Relaxed structures from a DFT study of the step GeH4(g) → GeH3* + H* (at the two atoms of one dimer (bare Si and bare Si)) on clean Si0.5Ge0.5(001)-2×1

They can include metastable forms, forms that only their symmetry keeps from distorting, and reference structures, such as a clean host or a free molecule. Many lattices were held, and may come from another functional. Learned potentials proposed many of the starting structures, and made any amorphous part.

A slab (56 Ge, 36 H and 57 Si atoms), relaxed in r2SCAN+rVV10 with the first 64 atoms held:
149
Lattice="15.6879 0 0 0 15.6879 0 0 0 22" pbc="T T F"
H 1.961 0.828 4.782
H 5.883 0.79 4.75
H 9.805 0.828 4.782
H 13.727 0.79 4.75
H 1.961 3.094 4.782
H 5.883 3.132 4.75
H 9.805 3.094 4.782
H 13.727 3.132 4.75
H 1.961 4.75 4.782
H 5.883 4.75 4.782
H 9.805 4.712 4.75
H 13.727 4.712 4.75
H 1.961 7.016 4.782
H 5.883 7.016 4.782
H 9.805 7.054 4.75
H 13.727 7.054 4.75
H 1.961 8.634 4.75
H 5.883 8.634 4.75
H 9.805 8.634 4.75
H 13.727 8.672 4.782
H 13.727 10.938 4.782
H 1.961 10.976 4.75
H 5.883 10.976 4.75
H 9.805 10.976 4.75
H 1.961 12.594 4.782
H 5.883 12.594 4.782
H 9.805 12.556 4.75
H 13.727 12.594 4.782
H 1.961 14.86 4.782
H 5.883 14.86 4.782
H 9.805 14.898 4.75
H 13.727 14.86 4.782
Si 1.961 1.961 5.75
Ge 5.883 1.961 5.75
Si 9.805 1.961 5.75
Ge 13.727 1.961 5.75
Si 1.961 5.883 5.75
Si 5.883 5.883 5.75
Ge 9.805 5.883 5.75
Ge 13.727 5.883 5.75
Ge 1.961 9.805 5.75
Ge 5.883 9.805 5.75
Ge 9.805 9.805 5.75
Si 13.727 9.805 5.75
Si 1.961 13.727 5.75
Si 5.883 13.727 5.75
Ge 9.805 13.727 5.75
Si 13.727 13.727 5.75
Si 0 1.961 7.137
Ge 3.922 1.961 7.137
Si 7.844 1.961 7.137
Ge 11.766 1.961 7.137
Ge 0 5.883 7.137
Si 3.922 5.883 7.137
Ge 7.844 5.883 7.137
Ge 11.766 5.883 7.137
Ge 0 9.805 7.137
Si 3.922 9.805 7.137
Si 7.844 9.805 7.137
Si 11.766 9.805 7.137
Ge 0 13.727 7.137
Ge 3.922 13.727 7.137
Si 7.844 13.727 7.137
Si 11.766 13.727 7.137
Si 7.824 0 8.48
Si 15.627 0.033 8.51
Si 3.974 3.948 8.48
Ge 7.832 3.893 8.532
Si 11.844 3.922 8.528
Ge 15.642 3.892 8.543
Ge 3.9 7.846 8.517
Si 15.657 7.844 8.522
Ge 7.812 7.872 8.537
Ge 11.778 7.877 8.54
Ge 3.959 11.738 8.529
Si 7.864 11.762 8.468
Si 11.794 11.766 8.47
Si 15.683 11.767 8.518
Ge 3.907 -0.001 8.573
Ge 11.78 15.655 8.563
Si 1.876 0.03 9.821
Ge 2.022 3.884 9.814
Ge 9.867 3.88 9.84
Si 1.897 7.877 9.818
Si 9.787 7.89 9.837
Si 1.951 11.738 9.793
Si 9.828 11.761 9.758
Si 9.742 15.656 9.827
Si 13.743 0.007 9.99
Ge 5.866 3.92 10.001
Si 13.715 3.905 10
Ge 5.849 7.857 10.023
Ge 13.75 7.869 10.012
Ge 5.958 11.761 9.976
Ge 13.741 11.778 9.962
Ge 5.907 15.68 10
Si 1.945 9.822 11.128
Si 9.842 9.842 11.109
Ge 1.945 13.718 11.141
Si 9.79 13.686 11.11
Si 1.964 1.929 11.18
Si 9.793 1.897 11.172
Ge 1.954 5.9 11.182
Ge 9.86 5.913 11.167
Si 13.717 1.96 11.36
Si 13.754 9.834 11.425
Si 13.772 13.757 11.378
Ge 5.838 1.955 11.487
Ge 5.866 5.886 11.484
Ge 13.748 5.86 11.467
Ge 5.871 9.822 11.489
Ge 5.915 13.71 11.483
Si 0.108 9.751 12.644
Si 8.015 9.815 12.646
Ge 11.697 13.6 12.632
Ge 0.052 1.909 12.693
Si 3.756 2.036 12.728
Ge 11.694 2.096 12.705
Si 3.742 9.904 12.689
Ge 11.672 9.869 12.675
Si 3.814 13.57 12.72
Si 0.056 13.829 12.713
Si 8.015 13.809 12.715
Ge 7.958 1.805 12.766
Ge 11.67 5.845 12.805
Si 0.104 6.017 12.762
Ge 7.967 5.972 12.766
Ge 3.818 5.767 12.861
Si 0.949 11.799 13.412
Si 8.937 11.806 13.449
Si 0.957 3.972 13.485
Si 2.875 7.867 13.453
Ge 2.928 15.632 13.519
Ge 10.782 15.675 13.502
Ge 8.935 3.892 13.608
Si 11.084 7.896 13.919
Si 8.687 7.953 13.937
Si 0.638 7.919 14.098
Si 11.235 3.927 14.244
Si 8.484 15.602 14.22
Ge 3.244 11.74 14.274
Ge 11.222 11.76 14.293
Ge 0.524 15.673 14.311
Ge 3.239 3.831 14.367
H 11.573 7.967 15.328
H 6.148 8.151 15.89
Ge 7.666 8.055 16.076
H 8.14 9.289 16.845
H 7.979 6.8 16.892

A slab (56 Ge, 36 H and 57 Si atoms), relaxed in rev-vdW-DF2 with the first 64 atoms held:
149
Lattice="15.6879 0 0 0 15.6879 0 0 0 22" pbc="T T F"
H 1.961 0.828 4.782
H 5.883 0.79 4.75
H 9.805 0.828 4.782
H 13.727 0.79 4.75
H 1.961 3.094 4.782
H 5.883 3.132 4.75
H 9.805 3.094 4.782
H 13.727 3.132 4.75
H 1.961 4.75 4.782
H 5.883 4.75 4.782
H 9.805 4.712 4.75
H 13.727 4.712 4.75
H 1.961 7.016 4.782
H 5.883 7.016 4.782
H 9.805 7.054 4.75
H 13.727 7.054 4.75
H 1.961 8.634 4.75
H 5.883 8.634 4.75
H 9.805 8.634 4.75
H 13.727 8.672 4.782
H 13.727 10.938 4.782
H 1.961 10.976 4.75
H 5.883 10.976 4.75
H 9.805 10.976 4.75
H 1.961 12.594 4.782
H 5.883 12.594 4.782
H 9.805 12.556 4.75
H 13.727 12.594 4.782
H 1.961 14.86 4.782
H 5.883 14.86 4.782
H 9.805 14.898 4.75
H 13.727 14.86 4.782
Si 1.961 1.961 5.75
Ge 5.883 1.961 5.75
Si 9.805 1.961 5.75
Ge 13.727 1.961 5.75
Si 1.961 5.883 5.75
Si 5.883 5.883 5.75
Ge 9.805 5.883 5.75
Ge 13.727 5.883 5.75
Ge 1.961 9.805 5.75
Ge 5.883 9.805 5.75
Ge 9.805 9.805 5.75
Si 13.727 9.805 5.75
Si 1.961 13.727 5.75
Si 5.883 13.727 5.75
Ge 9.805 13.727 5.75
Si 13.727 13.727 5.75
Si 0 1.961 7.137
Ge 3.922 1.961 7.137
Si 7.844 1.961 7.137
Ge 11.766 1.961 7.137
Ge 0 5.883 7.137
Si 3.922 5.883 7.137
Ge 7.844 5.883 7.137
Ge 11.766 5.883 7.137
Ge 0 9.805 7.137
Si 3.922 9.805 7.137
Si 7.844 9.805 7.137
Si 11.766 9.805 7.137
Ge 0 13.727 7.137
Ge 3.922 13.727 7.137
Si 7.844 13.727 7.137
Si 11.766 13.727 7.137
Si 7.836 0 8.498
Si 15.631 0.041 8.534
Si 3.973 3.956 8.499
Ge 3.888 7.845 8.541
Si 7.87 11.761 8.476
Si 11.785 11.767 8.484
Si 15.684 11.767 8.54
Ge 7.837 3.887 8.565
Si 11.848 3.922 8.556
Ge 15.643 3.888 8.576
Si 15.661 7.844 8.551
Ge 7.817 7.877 8.575
Ge 11.772 7.883 8.573
Ge 3.954 11.732 8.563
Ge 11.78 15.649 8.596
Ge 3.903 15.686 8.611
Si 1.936 11.736 9.844
Si 9.82 11.76 9.792
Si 1.869 0.037 9.88
Ge 2.032 3.887 9.877
Ge 9.878 3.867 9.908
Si 1.892 7.883 9.876
Si 9.789 7.891 9.91
Si 9.74 15.653 9.884
Si 13.753 0.012 10.026
Ge 5.857 3.918 10.05
Si 13.71 3.906 10.041
Ge 5.973 11.758 10.017
Ge 13.736 11.782 9.991
Ge 5.922 15.678 10.046
Ge 5.84 7.863 10.077
Ge 13.756 7.877 10.059
Si 1.938 9.829 11.193
Si 9.84 9.855 11.177
Ge 1.944 13.717 11.224
Si 9.785 13.676 11.167
Si 1.966 1.926 11.263
Si 9.793 1.878 11.263
Ge 1.963 5.912 11.285
Ge 9.869 5.909 11.268
Si 13.718 1.962 11.401
Si 13.783 13.767 11.421
Ge 13.755 5.859 11.536
Si 13.76 9.847 11.483
Ge 5.83 1.953 11.568
Ge 5.858 5.886 11.567
Ge 5.865 9.828 11.574
Ge 5.924 13.704 11.562
Si 0.101 9.751 12.717
Si 8.024 9.829 12.736
Ge 11.706 13.589 12.694
Ge 0.038 1.916 12.779
Si 3.746 2.032 12.831
Ge 11.719 2.124 12.804
Si 3.723 9.904 12.775
Ge 11.681 9.901 12.763
Si 3.82 13.536 12.823
Si 0.033 13.842 12.806
Si 8.03 13.813 12.806
Ge 7.957 1.786 12.883
Ge 11.69 5.841 12.934
Si 0.093 6.046 12.874
Ge 7.96 5.976 12.894
Ge 3.833 5.743 13.019
Si 0.933 11.805 13.504
Si 0.953 3.994 13.593
Si 2.848 7.861 13.551
Si 8.965 11.813 13.565
Ge 2.91 15.609 13.633
Ge 10.778 15.682 13.605
Ge 8.976 3.887 13.755
Si 11.102 7.919 14.033
Si 8.699 7.979 14.052
Si 0.594 7.948 14.248
Si 11.313 3.927 14.436
Ge 3.244 11.719 14.44
Si 8.457 15.576 14.383
Ge 11.276 11.779 14.462
Ge 0.467 15.677 14.465
Ge 3.24 3.792 14.558
H 11.597 8.014 15.453
H 6.1 8.17 15.964
Ge 7.628 8.095 16.183
H 7.938 6.842 17.025
H 8.069 9.35 16.963

A slab (56 Ge, 36 H and 57 Si atoms), relaxed in PBEsol with the first 64 atoms held:
149
Lattice="15.6879 0 0 0 15.6879 0 0 0 22" pbc="T T F"
H 1.961 0.828 4.782
H 5.883 0.79 4.75
H 9.805 0.828 4.782
H 13.727 0.79 4.75
H 1.961 3.094 4.782
H 5.883 3.132 4.75
H 9.805 3.094 4.782
H 13.727 3.132 4.75
H 1.961 4.75 4.782
H 5.883 4.75 4.782
H 9.805 4.712 4.75
H 13.727 4.712 4.75
H 1.961 7.016 4.782
H 5.883 7.016 4.782
H 9.805 7.054 4.75
H 13.727 7.054 4.75
H 1.961 8.634 4.75
H 5.883 8.634 4.75
H 9.805 8.634 4.75
H 13.727 8.672 4.782
H 13.727 10.938 4.782
H 1.961 10.976 4.75
H 5.883 10.976 4.75
H 9.805 10.976 4.75
H 1.961 12.594 4.782
H 5.883 12.594 4.782
H 9.805 12.556 4.75
H 13.727 12.594 4.782
H 1.961 14.86 4.782
H 5.883 14.86 4.782
H 9.805 14.898 4.75
H 13.727 14.86 4.782
Si 1.961 1.961 5.75
Ge 5.883 1.961 5.75
Si 9.805 1.961 5.75
Ge 13.727 1.961 5.75
Si 1.961 5.883 5.75
Si 5.883 5.883 5.75
Ge 9.805 5.883 5.75
Ge 13.727 5.883 5.75
Ge 1.961 9.805 5.75
Ge 5.883 9.805 5.75
Ge 9.805 9.805 5.75
Si 13.727 9.805 5.75
Si 1.961 13.727 5.75
Si 5.883 13.727 5.75
Ge 9.805 13.727 5.75
Si 13.727 13.727 5.75
Si 0 1.961 7.137
Ge 3.922 1.961 7.137
Si 7.844 1.961 7.137
Ge 11.766 1.961 7.137
Ge 0 5.883 7.137
Si 3.922 5.883 7.137
Ge 7.844 5.883 7.137
Ge 11.766 5.883 7.137
Ge 0 9.805 7.137
Si 3.922 9.805 7.137
Si 7.844 9.805 7.137
Si 11.766 9.805 7.137
Ge 0 13.727 7.137
Ge 3.922 13.727 7.137
Si 7.844 13.727 7.137
Si 11.766 13.727 7.137
Si 7.824 0 8.482
Si 15.623 0.036 8.512
Ge 7.835 3.89 8.542
Si 11.846 3.923 8.534
Si 3.978 3.951 8.482
Ge 3.898 7.845 8.521
Si 15.655 7.843 8.527
Ge 7.813 7.874 8.55
Ge 11.775 7.879 8.549
Ge 3.961 11.737 8.538
Si 7.865 11.762 8.464
Si 11.793 11.767 8.47
Si 15.68 11.767 8.519
Ge 15.642 3.891 8.553
Ge 3.902 15.686 8.585
Ge 11.777 15.652 8.572
Si 1.867 0.03 9.834
Ge 2.029 3.881 9.83
Si 1.895 7.876 9.828
Si 1.945 11.733 9.797
Si 9.824 11.757 9.761
Si 9.738 15.65 9.842
Ge 9.873 3.87 9.862
Si 9.788 7.888 9.861
Si 13.744 0.011 9.993
Ge 5.864 3.919 10.014
Si 13.713 3.909 10.008
Ge 5.845 7.86 10.038
Ge 13.751 7.873 10.021
Ge 5.968 11.763 9.984
Ge 13.74 11.783 9.963
Ge 5.909 15.679 10.011
Si 1.943 9.822 11.133
Si 9.838 9.847 11.126
Si 9.787 13.676 11.12
Si 1.962 1.924 11.201
Si 9.794 1.883 11.202
Ge 1.961 5.904 11.213
Ge 9.862 5.908 11.203
Ge 1.94 13.711 11.16
Si 13.718 1.963 11.359
Si 13.756 9.843 11.429
Si 13.78 13.765 11.379
Ge 5.832 1.954 11.505
Ge 5.864 5.887 11.505
Ge 13.752 5.863 11.481
Ge 5.869 9.827 11.506
Ge 5.916 13.709 11.503
Si 0.108 9.758 12.641
Ge 11.702 13.593 12.632
Ge 0.046 1.927 12.706
Ge 11.71 2.124 12.728
Si 8.016 9.83 12.665
Si 3.733 9.908 12.695
Ge 11.677 9.9 12.689
Si 3.811 13.532 12.741
Si 8.019 13.832 12.734
Si 0.044 13.865 12.739
Ge 7.955 1.792 12.792
Si 3.749 2.033 12.751
Ge 11.681 5.842 12.841
Ge 7.962 5.989 12.81
Si 0.099 6.062 12.79
Ge 3.828 5.739 12.915
Si 2.851 7.854 13.421
Si 0.958 11.822 13.38
Si 8.97 11.826 13.431
Ge 10.773 -0.001 13.484
Si 0.973 4.006 13.467
Ge 2.909 15.611 13.512
Ge 8.962 3.892 13.609
Si 11.097 7.915 13.928
Si 8.705 7.979 13.968
Si 0.627 7.954 14.145
Ge 0.515 0.011 14.349
Si 11.258 3.932 14.305
Ge 3.229 11.72 14.32
Ge 11.241 11.777 14.339
Si 8.486 15.6 14.27
Ge 3.227 3.803 14.424
H 11.58 8 15.354
H 6.223 8.138 16.03
Ge 7.755 8.083 16.142
H 8.238 9.342 16.879
H 8.144 6.842 16.959
